Relaxed crystal structures

CuGaTe2 (I-42d), relaxed in r2SCANh:
{"group": "I-42d", "cell": {"a": 6.034, "c": 11.971}, "sites": [["Cu", "4a", 0, 0, 0], ["Ga", "4b", 0, 0, 0.5], ["Te", "8d", 0.2413, 0.25, 0.125]]}

LaGaTe2 (Cmcm), relaxed in r2SCAN:
{"group": "Cmcm", "cell": {"a": 4.514, "b": 26.538, "c": 4.455}, "sites": [["La", "4c", 0, 0.3291, 0.25], ["Ga", "4c", 0, 0.0191, 0.25], ["Te", "4c", 0, 0.5805, 0.25], ["Te", "4c", 0, 0.2024, 0.25]]}

GaAlSb2 (R3m), relaxed in r2SCAN:
{"group": "R3m", "cell": {"a": 4.354, "c": 21.317}, "sites": [["Ga", "3a", 0, 0, 0], ["Al", "3a", 0, 0, 0.4997], ["Sb", "3a", 0, 0, 0.1247], ["Sb", "3a", 0, 0, 0.6252]]}

Sm2GaTe (R-3m), relaxed in r2SCAN:
{"group": "R-3m", "cell": {"a": 4.19, "c": 23.002}, "sites": [["Sm", "6c", 0, 0, 0.2546], ["Ga", "3a", 0, 0, 0], ["Te", "3b", 0, 0, 0.5]]}
